Relaxed structures from a DFT study of gaseous InHCl2; name: dichlorohydridoindium

They can include metastable forms and fragments. An ion may have rearranged or come apart. Learned potentials proposed many of the starting structures.

The cation of InHCl2 (2 Cl, 1 H and 1 In atoms, charge +1, doublet), relaxed in ωB97X-D3(BJ):
4
pbc="F F F"
In -0.451 0.052 -0.329
H -1.79 0.197 -1.291
Cl 0.776 0.995 1.458
Cl 1.465 -1.243 0.162

The anion of InHCl2 (2 Cl, 1 H and 1 In atoms, charge -1, doublet), relaxed in ωB97X-D3(BJ):
4
pbc="F F F"
In -0.347 -0.567 -0.042
H -0.788 0.091 -1.632
Cl 2.11 -0.647 0.042
Cl -0.975 1.123 1.632
